Relaxed surfaces of InNbMg2N4 (I-42m)

Miller indices refer to the conventional cell with roughly a = 4.8 Å, c = 9.5 Å. A slab's termination, or an adsorbate's site, needn't be the most stable one. Unless it was free, the lattice is the bulk crystal's, which may come from another functional.

A (112) slab (4 In, 8 Mg, 16 N and 4 Nb atoms), relaxed in r2SCAN+rVV10 with the first 12 atoms held:
32
Lattice="5.8313 0 0 0 6.7827 0 0 0 25.6816" pbc="T T F"
In 1.887 0 10.824
Mg 4.802 1.696 10.824
Nb 1.887 3.391 10.824
Mg 4.802 5.087 10.824
N 1.919 3.391 12.774
N 4.802 1.567 12.908
N 4.802 5.215 12.908
N 1.77 0 12.983
Nb 5.746 0 13.583
Mg 2.83 1.696 13.583
In 5.746 3.391 13.583
Mg 2.83 5.087 13.583
N 2.953 1.582 7.441
N 2.953 5.2 7.441
N 5.733 0 7.564
Nb 3.922 0 8.021
Mg 1.076 1.459 8.1
In 3.593 3.391 8.089
Mg 1.076 5.323 8.1
N 3.886 0 10.038
N 0.935 1.839 10.123
N 0.935 4.944 10.123
N 3.743 3.391 10.251
N 5.768 0 15.581
N 2.759 1.745 15.673
N 5.721 3.391 15.701
N 2.759 5.038 15.673
In 3.713 0 16.182
Mg 0.843 1.731 16.222
Mg 0.843 5.051 16.222
Nb 3.787 3.391 16.351
N 3.905 3.391 18.079

A (102) slab (7 In, 14 Mg, 28 N and 7 Nb atoms), relaxed in r2SCAN+rVV10:
56
Lattice="4.7961 0 0 0 13.4916 0 0 0 25.0616" pbc="T T F"
N 3.505 1.813 7.364
Nb 0.101 6.771 7.422
N 3.812 5.261 7.519
In 4.552 0.117 7.634
Mg 4.647 3.368 7.605
N 3.811 8.236 7.583
N 3.551 11.732 7.645
Mg 4.646 10.08 7.725
N 1.155 6.778 9.036
Mg 2.376 1.68 9.057
N 1.304 10.129 9.128
N 1.115 3.336 9.228
In 2.412 5.03 9.163
Mg 2.429 8.4 9.155
Nb 2.38 11.78 9.152
N 1.283 13.387 9.173
N 3.676 1.747 10.788
Nb 0.002 3.334 10.844
Mg 0.02 6.718 10.817
N 3.498 11.818 10.779
Mg 4.79 13.461 10.843
N 3.705 4.953 10.884
N 3.53 8.354 10.927
In 0.01 10.107 10.887
N 1.105 3.361 12.448
In 2.404 1.631 12.531
Mg 2.404 4.996 12.522
N 1.309 6.774 12.459
Nb 2.419 8.377 12.531
Mg 2.404 11.758 12.539
N 1.309 9.979 12.603
N 1.105 13.392 12.614
N 3.53 8.4 14.135
Mg 4.79 3.293 14.219
In 0.01 6.647 14.174
Mg 0.02 10.036 14.244
N 3.705 11.8 14.177
Nb 0.002 13.42 14.218
N 3.676 1.514 14.273
N 3.498 4.935 14.282
N 1.115 13.417 15.833
N 1.283 3.366 15.889
Nb 2.38 4.973 15.909
N 1.304 6.625 15.934
Mg 2.429 8.353 15.907
In 2.412 11.724 15.899
Mg 2.376 1.582 16.005
N 1.155 9.976 16.025
Mg 4.646 6.673 17.337
In 4.552 3.145 17.427
N 3.551 5.022 17.416
N 3.811 8.517 17.479
N 3.812 11.492 17.543
Mg 4.647 13.385 17.457
Nb 0.101 9.983 17.64
N 3.505 1.449 17.697

A (101) slab (6 In, 12 Mg, 24 N and 6 Nb atoms), relaxed in r2SCAN+rVV10 with the first 18 atoms held:
48
Lattice="5.8313 0 0 -1.8867 8.7436 0 0 0 27.6208" pbc="T T F"
In 3.859 0.89 11.67
In 0 5.262 11.67
N 2.915 2.731 12.298
N -0.944 7.102 12.298
Mg 0.943 2.205 12.74
Mg 2.916 6.577 12.74
N -0.117 3.899 13.345
N 1.856 8.271 13.345
Nb 3.859 3.521 13.81
Nb 0 7.892 13.81
N 0.943 0.791 14.276
N 2.915 5.162 14.276
Mg 4.802 0.464 14.88
Mg 0.943 4.836 14.88
N 3.892 2.29 15.323
N 0.033 6.662 15.323
In 1.887 1.78 15.951
In 3.859 6.151 15.951
In 5.601 0.061 7.744
N 4.861 1.896 7.891
N 1.089 6.34 8.092
Mg -0.7 5.692 8.55
Mg 3.007 1.507 8.662
N 3.966 7.282 9.011
N 1.813 2.976 9.159
Nb 0.03 2.665 9.488
Nb 1.993 6.964 9.514
N 4.87 4.286 9.989
N 1.065 8.687 9.953
Mg 2.889 3.975 10.596
Mg -0.87 8.34 10.621
N 0.025 1.388 11.001
N 1.981 5.763 11.076
N 0.925 3.59 16.542
N 2.931 7.982 16.632
Mg 0.925 7.559 16.976
Mg 4.822 3.063 17.053
N 3.755 4.789 17.611
N 1.767 0.459 17.668
Nb 1.842 4.43 18.067
Nb 5.739 0.072 18.18
N 4.732 1.573 18.496
N 0.78 6.139 18.576
Mg 2.796 1.65 18.982
Mg -1.105 5.751 19.062
N 1.956 3.35 19.494
N 3.925 7.505 19.764
In 2.017 6.967 19.915

A (110) slab (4 In, 8 Mg, 16 N and 4 Nb atoms), relaxed in r2SCAN+rVV10:
32
Lattice="5.8313 0 0 -1.8867 5.5177 0 0 0 28.3454" pbc="T T F"
N 2.636 2.404 7.478
Mg 4.124 1.338 8.026
Nb 1.837 2.973 8.942
N -0.005 2.063 9.002
N 2.101 5.012 9.003
In -1.702 5.502 9.376
N 2.933 2.19 10.499
Mg 3.069 0.132 10.765
Mg -0.907 2.726 10.764
N -0.7 4.786 11.044
In 2.061 2.813 12.355
N 0.068 1.956 12.478
N 2.227 4.976 12.478
Nb 0.137 0.019 12.559
N -0.847 4.891 14.146
Mg 3.026 0.038 14.173
N 3.012 2.133 14.2
Mg -0.833 2.797 14.173
Nb 2.109 2.778 15.787
N 0.254 2.217 15.867
N 2.041 4.715 15.867
In 0.088 0.054 15.99
N 3.159 2.027 17.301
Mg -0.79 2.89 17.581
Mg 1.066 5.485 17.581
N -0.926 4.949 17.846
In 2.157 2.743 18.97
N 0.128 2.253 19.343
N 1.967 4.821 19.343
Nb 5.696 0.214 19.404
Mg 0.265 4.097 20.319
N -1.223 5.163 20.867

A (213) slab (6 In, 12 Mg, 24 N and 6 Nb atoms), relaxed in r2SCAN+rVV10 with the first 18 atoms held:
48
Lattice="5.8313 0 0 1.9723 10.5415 0 0 0 25.1611" pbc="T T F"
Mg 6.775 7.461 10.671
N 0.943 0.493 10.94
In 3.859 9.097 11.114
N 3.742 1.986 11.423
Mg 4.802 0.193 11.558
N 0.943 3.519 11.761
Nb 1.887 1.829 12.002
N 3.892 5.314 12.109
Mg 4.802 3.466 12.446
N 6.774 7.039 12.715
In 1.887 5.102 12.889
N 3.742 8.532 13.198
Mg 4.802 6.739 13.333
N 6.774 10.065 13.536
Nb 1.887 8.375 13.777
N 1.919 1.319 13.884
Mg 4.802 10.012 14.221
N 4.802 3.044 14.491
N 4.816 8.429 7.262
In 5.622 6.713 7.84
N 7.638 9.931 7.974
Mg 2.981 8.389 8.106
N 2.927 0.907 8.32
Nb 5.832 9.82 8.378
Mg 0.942 0.899 8.765
N 5.888 2.678 8.886
In 3.856 2.541 9.241
N 2.954 4.5 9.23
N 5.78 5.915 9.685
Mg 1.018 4.163 9.757
N 2.905 7.492 9.961
Nb 3.841 5.786 10.226
N 5.846 9.251 10.34
In 5.73 1.166 14.597
N 1.826 4.537 14.968
Mg 2.866 2.742 15.133
N 4.758 6.177 15.375
Nb 5.756 4.413 15.576
N 1.938 7.861 15.729
Mg 2.823 6.015 15.842
N 4.774 9.568 16.311
In 5.746 7.686 16.372
Mg 2.791 9.425 16.679
N 5.555 0.569 16.786
N 2.757 1.86 17.064
N 5.86 3.943 17.309
Nb 3.714 0.375 17.37
Mg 0.811 2.175 17.524
